Relaxed structures: AsOF

In AsOF, one As atom in 8 was replaced by Mg, P or Ge. All runs used one cell of 24 atoms, in which the atoms and the lattice relaxed.

AsOF (P21/c), relaxed in HSE06+D3 (VASP):
{"group": "P2_1/c", "cell": {"a": 5.165, "b": 4.577, "c": 9.312, "beta": 111.23}, "sites": [["As", "4e", 0.2278, 0.2231, 0.3062], ["F", "4e", 0.2497, 0.2257, 0.5012], ["O", "4e", 0.1222, 0.6466, 0.7703]]}

AsOF (P21/c), relaxed in rVV10 (our DFT code):
{"group": "P2_1/c", "cell": {"a": 5.014, "b": 4.56, "c": 9.072, "beta": 110.86}, "sites": [["As", "4e", 0.2398, 0.2142, 0.311], ["F", "4e", 0.2596, 0.2075, 0.5179], ["O", "4e", 0.1343, 0.6658, 0.7684]]}

AsOF (P21/c), relaxed in r2SCAN+D3(BJ) (our DFT code):
{"group": "P2_1/c", "cell": {"a": 4.979, "b": 4.536, "c": 9.246, "beta": 111.97}, "sites": [["As", "4e", 0.2378, 0.2156, 0.311], ["F", "4e", 0.2498, 0.2195, 0.5056], ["O", "4e", 0.1291, 0.6579, 0.7737]]}

AsOF (P21/c), relaxed in vdW-DF3-opt1 (Quantum ESPRESSO):
{"group": "P2_1/c", "cell": {"a": 4.967, "b": 4.455, "c": 8.971, "beta": 110.85}, "sites": [["As", "4e", 0.2424, 0.2147, 0.3105], ["F", "4e", 0.257, 0.2154, 0.5188], ["O", "4e", 0.1382, 0.6776, 0.7732]]}

Mg substituting for As in AsOF (P21/c), 1 in 8, spin-polarized, relaxed in HSE06+D3 (VASP):
24
Lattice="-5.7483 4.3859 0.0722 -5.7059 -4.2846 -0.0044 1.6951 0.0829 7.4439" pbc="T T T"
F -4.022 -1.393 0.256
F -9.837 -0.842 0.439
O -6.793 2.756 0.815
O -5.994 -3.521 1.359
As -7.656 1.336 1.393
As -1.956 1.375 1.389
O -6.101 0.623 1.952
As -5.639 3.508 2.014
O -7.332 -1.59 2.506
As -5.737 -0.862 2.817
F -1.325 -0.88 3.157
F -3.744 1.247 3.675
F -4.595 -3.373 3.935
F -6.312 -0.288 4.477
O -3.426 3.314 5.258
As -3.405 1.348 5.395
O -3.569 -0.485 5.536
As -4.279 -3.901 5.603
O -1.769 1.47 5.718
O -8.459 1.357 5.789
As -2.082 -1.369 5.929
Mg -7.175 -0.846 6.233
F -5.985 0.745 7.135
F -5.625 -1.804 7.357

Mg substituting for As in AsOF (P21/c), 1 in 8, spin-polarized, relaxed in rVV10 (our DFT code):
24
Lattice="-5.6751 4.4521 0.0461 -5.6298 -4.344 -0.078 1.739 0.1247 7.3637" pbc="T T T"
F -3.99 -1.442 0.337
F -9.612 -0.909 0.427
O -6.783 2.851 0.794
O -5.909 -3.55 1.295
As -7.557 1.326 1.33
As -1.977 1.463 1.361
O -5.887 0.686 1.796
As -5.573 3.573 2.03
O -7.217 -1.512 2.378
As -5.53 -0.855 2.652
F -1.367 -0.929 3.266
F -3.659 1.25 3.508
F -4.533 -3.314 3.765
F -6.112 -0.231 4.362
O -3.389 3.413 5.166
As -3.372 1.334 5.307
O -3.5 -0.55 5.415
As -4.238 -3.899 5.482
O -1.708 1.501 5.647
O -8.255 1.365 5.669
As -1.96 -1.386 5.859
Mg -7.024 -0.806 6.05
F -5.833 0.837 6.909
F -5.435 -1.767 7.097

Mg substituting for As in AsOF (P21/c), 1 in 8, spin-polarized, relaxed in r2SCAN+D3(BJ) (our DFT code):
24
Lattice="-5.5762 4.3735 0.0712 -5.5397 -4.2789 0.0062 1.6383 0.0742 7.3807" pbc="T T T"
F -3.915 -1.41 0.292
F -9.529 -0.88 0.441
O -6.628 2.75 0.846
O -5.798 -3.513 1.365
As -7.44 1.294 1.393
As -1.923 1.4 1.353
O -5.858 0.6 1.894
As -5.47 3.506 2.042
O -7.129 -1.582 2.506
As -5.511 -0.878 2.784
F -1.336 -0.828 3.173
F -3.65 1.198 3.624
F -4.552 -3.325 3.956
F -6.095 -0.246 4.421
O -3.377 3.295 5.164
As -3.322 1.308 5.344
O -3.474 -0.538 5.479
As -4.22 -3.919 5.598
O -1.688 1.464 5.651
O -8.197 1.3 5.77
As -1.996 -1.412 5.906
Mg -6.952 -0.822 6.156
F -5.803 0.752 7.05
F -5.406 -1.765 7.299

P substituting for As in AsOF (P21/c), 1 in 8, relaxed in HSE06+D3 (VASP):
24
Lattice="-5.1907 4.6381 -0.0838 -5.0761 -4.5103 -0.0332 1.6461 -0.0673 8.7252" pbc="T T T"
F -6.311 -3.387 -0.04
F -3.837 -1.122 -0.038
As -6.968 1.309 1.569
As -1.839 1.22 1.661
O -6.514 -1.588 1.884
O -6.604 2.995 1.977
O -5.416 0.722 2.223
O -0.311 0.658 2.406
As -4.978 -0.964 2.567
As -5.055 3.609 2.625
F -5.541 -0.958 4.241
F -8.13 1.007 4.279
F -3.093 1.055 4.316
F -0.391 -1.054 4.405
As -3.513 -3.55 6.041
As -3.704 1.01 5.983
O -3.18 -0.638 6.318
O -8.272 -0.603 6.351
O -1.992 -2.891 6.691
O -2.183 1.727 6.671
P -6.928 -1.254 6.981
As -1.625 -1.192 7.003
F -4.749 1.345 8.619
F -2.315 3.27 8.564

P substituting for As in AsOF (P21/c), 1 in 8, relaxed in rVV10 (our DFT code):
24
Lattice="-5.042 4.6134 -0.1035 -4.9446 -4.5025 -0.0268 1.6152 -0.0904 8.528" pbc="T T T"
F -3.845 3.275 -0.055
F -3.729 -1.202 0.091
As -6.836 1.343 1.482
As -1.844 1.252 1.581
O -6.418 -1.502 1.835
O -1.454 -1.543 2.026
O -5.224 0.805 2.157
O -5.199 -3.756 2.331
As -4.816 -0.926 2.542
As -4.874 3.628 2.577
F -7.895 0.922 4.029
F -2.98 0.964 4.088
F -5.407 -0.885 4.269
F -0.373 -0.998 4.44
As -3.637 0.915 5.806
As -3.431 -3.598 5.876
O -3.121 -0.771 6.164
O -3.124 3.77 6.206
O -6.879 1.613 6.429
O -2.039 1.596 6.529
P -6.677 -1.343 6.844
As -1.504 -1.26 6.884
F -4.617 1.39 8.281
F -4.531 -3.441 8.363

P substituting for As in AsOF (P21/c), 1 in 8, relaxed in r2SCAN+D3(BJ) (our DFT code):
24
Lattice="-4.9972 4.5774 -0.0186 -4.9182 -4.4857 0.0306 1.4815 -0.0618 8.5962" pbc="T T T"
F -3.717 -1.139 0.045
As -1.833 1.241 1.625
As -6.789 1.324 1.59
O -6.347 -1.538 1.891
O -1.427 -1.567 2.017
O -5.254 0.75 2.296
O -5.252 -3.78 2.482
As -4.825 -0.941 2.634
As -4.877 3.59 2.691
F -5.446 -0.949 4.289
F -7.898 0.981 4.295
F -3.026 1.022 4.265
F -0.437 -1.062 4.394
As -3.674 0.952 5.916
As -3.512 -3.553 5.979
O -3.156 -0.701 6.232
O -3.162 3.806 6.291
O -6.992 1.642 6.663
O -2.148 1.637 6.65
P -6.74 -1.307 7.007
As -1.617 -1.235 6.976
F -4.678 1.357 8.531
F -2.33 3.223 8.518
F -4.588 -3.453 8.619

P substituting for As in AsOF (P21/c), 1 in 8, relaxed in vdW-DF3-opt1 (Quantum ESPRESSO):
24
Lattice="-5.0147 4.5309 -0.1134 -4.8851 -4.3845 -0.0183 1.6025 -0.1129 8.4469" pbc="T T T"
F -3.834 3.239 -0.068
F -3.713 -1.112 0.093
As -6.787 1.334 1.464
As -1.838 1.228 1.57
O -6.352 -1.394 1.785
O -1.436 -1.45 1.966
O -5.17 0.871 2.171
O -5.136 -3.592 2.363
As -4.747 -0.873 2.513
As -4.827 3.579 2.542
F -7.825 0.936 3.984
F -2.956 0.951 4.04
F -5.357 -0.855 4.234
F -0.38 -1.009 4.403
As -3.638 0.87 5.747
As -3.404 -3.528 5.837
O -3.101 -0.825 6.063
O -3.118 3.628 6.107
O -6.817 1.542 6.404
O -2.034 1.497 6.493
P -6.615 -1.318 6.774
As -1.478 -1.232 6.813
F -4.56 1.321 8.189
F -4.443 -3.405 8.296

Ge substituting for As in AsOF (P21/c), 1 in 8, spin-polarized, relaxed in HSE06+D3 (VASP):
24
Lattice="-5.1544 4.6141 -0.0829 -5.1526 -4.6139 -0.1555 1.7561 0.0672 8.6867" pbc="T T T"
F -8.787 -1.144 -0.187
F -3.867 -1.352 -0.061
As -6.964 1.292 1.501
As -1.813 1.303 1.647
O -6.544 2.983 1.827
O -6.561 -1.634 1.893
O -5.437 0.674 2.204
O -0.284 0.669 2.325
As -5.025 3.59 2.548
As -5.03 -1.011 2.563
F -8.152 1.169 4.112
F -2.927 0.988 4.234
F -0.469 -1.06 4.303
F -5.61 -0.976 4.254
As -3.57 -3.472 5.88
As -3.527 1.027 5.91
O -3.214 4.055 6.236
O -3.135 -0.659 6.284
O -2.006 -2.947 6.58
O -2.022 1.645 6.627
Ge -6.869 -1.243 6.752
As -1.577 -1.262 6.931
F -4.616 -3.197 8.504
F -4.605 1.37 8.512

Ge substituting for As in AsOF (P21/c), 1 in 8, spin-polarized, relaxed in rVV10 (our DFT code):
24
Lattice="-5.0099 4.581 -0.0935 -4.9999 -4.571 -0.1626 1.7259 0.064 8.4836" pbc="T T T"
F -8.555 -1.195 -0.07
F -3.75 -1.41 0.08
As -6.809 1.328 1.421
As -1.806 1.348 1.561
O -6.428 -1.507 1.854
O -1.408 -1.516 1.861
O -5.198 -3.8 2.075
O -5.202 0.777 2.137
As -4.825 -0.948 2.533
As -4.83 3.618 2.5
F -7.906 1.067 3.855
F -2.85 0.898 3.984
F -0.448 -0.955 4.325
F -5.421 -0.891 4.3
As -3.508 -3.515 5.692
As -3.444 0.986 5.734
O -3.095 -0.747 6.144
O -3.183 3.902 6.088
O -6.893 1.545 6.328
O -1.856 1.529 6.448
Ge -6.574 -1.257 6.602
As -1.471 -1.307 6.803
F -4.482 -3.066 8.144
F -4.465 1.433 8.165

Ge substituting for As in AsOF (P21/c), 1 in 8, spin-polarized, relaxed in r2SCAN+D3(BJ) (our DFT code):
24
Lattice="-4.9765 4.5708 0.0023 -4.9546 -4.55 -0.1008 1.5769 0.0923 8.5591" pbc="T T T"
F -3.73 -1.362 0.029
F -8.492 -1.141 -0.02
As -6.767 1.328 1.552
As -1.805 1.346 1.61
O -6.359 -1.529 1.923
O -1.375 -1.545 1.851
O -5.224 -3.817 2.198
O -5.235 0.75 2.29
As -4.83 -0.94 2.635
As -4.85 3.61 2.633
F -7.892 1.166 4.139
F -2.864 0.988 4.201
F -0.545 -0.985 4.276
F -5.45 -0.929 4.313
As -3.551 -3.467 5.797
As -3.513 1.01 5.859
O -3.141 -0.685 6.224
O -3.202 3.954 6.168
O -6.985 1.614 6.566
O -2.014 1.583 6.631
Ge -6.657 -1.232 6.802
As -1.585 -1.266 6.905
F -4.577 -3.047 8.399
F -4.563 1.404 8.444
